Relaxed point defects in Gd4MgRu (F-43m)

Each is one defect in a periodic cell, named by the atoms that it adds and removes. Nearby atoms may have rearranged, and its site needn't be the most stable one. Unless it was free, the lattice is the bulk crystal's, which may come from another functional.

One Ru vacancy (Gd32Mg8Ru7, net moment 248.4 μB), relaxed in r2SCAN:
47
Lattice="6.9298 0 6.9298 0 -6.9298 -6.9298 27.7194 0 0" pbc="T T T"
Gd 4.257 -6.894 -6.894
Gd 9.53 -6.848 -6.828
Gd 1.326 -5.603 -5.574
Ru 12.282 -5.416 -5.409
Mg 4.587 -4.539 -4.531
Gd 20.874 -6.845 -4.377
Gd 6.931 -6.929 -4.171
Gd 24.283 -6.093 -3.463
Gd 10.415 -6.041 -3.414
Gd 26.89 -3.459 -3.441
Gd 7.818 -3.445 -3.414
Gd 13.871 -6.919 -2.705
Gd 27.734 -6.916 -2.64
Mg 16.219 -4.57 -2.372
Mg 18.418 -2.371 -2.367
Mg 2.386 -4.544 -2.34
Ru 22.279 -5.441 -1.64
Ru 8.538 -5.321 -1.469
Ru 26.17 -1.549 -1.543
Gd 5.653 -5.596 -1.268
Gd 19.457 -5.633 -1.344
Gd 1.333 -1.277 -1.268
Gd 24.244 -3.475 -0.849
Gd 10.421 -3.438 -0.811
Gd 27.713 -4.189 -0.005
Gd 6.966 -2.673 0.035
Gd 20.786 -2.698 -0.018
Gd 23.53 -0.006 -0.005
Gd 13.942 -4.329 0.102
Gd 17.356 -3.433 0.863
Gd 31.2 -3.45 0.854
Gd 22.068 -5.651 1.257
Gd 12.541 -1.318 1.331
Gd 26.433 -1.286 1.324
Ru 15.373 -1.578 1.521
Ru 33.103 -5.345 1.573
Ru 29.304 -1.546 1.573
Mg 25.339 -4.573 2.353
Mg 23.147 -2.38 2.353
Mg 9.321 -2.343 2.399
Gd 19.966 -3.474 3.431
Gd 17.315 -0.823 3.431
Gd 28.556 -3.436 3.467
Gd 31.19 -0.829 3.489
Mg 11.524 -2.336 4.591
Gd 22.087 -1.332 5.586
Gd 25.021 -0.004 6.912
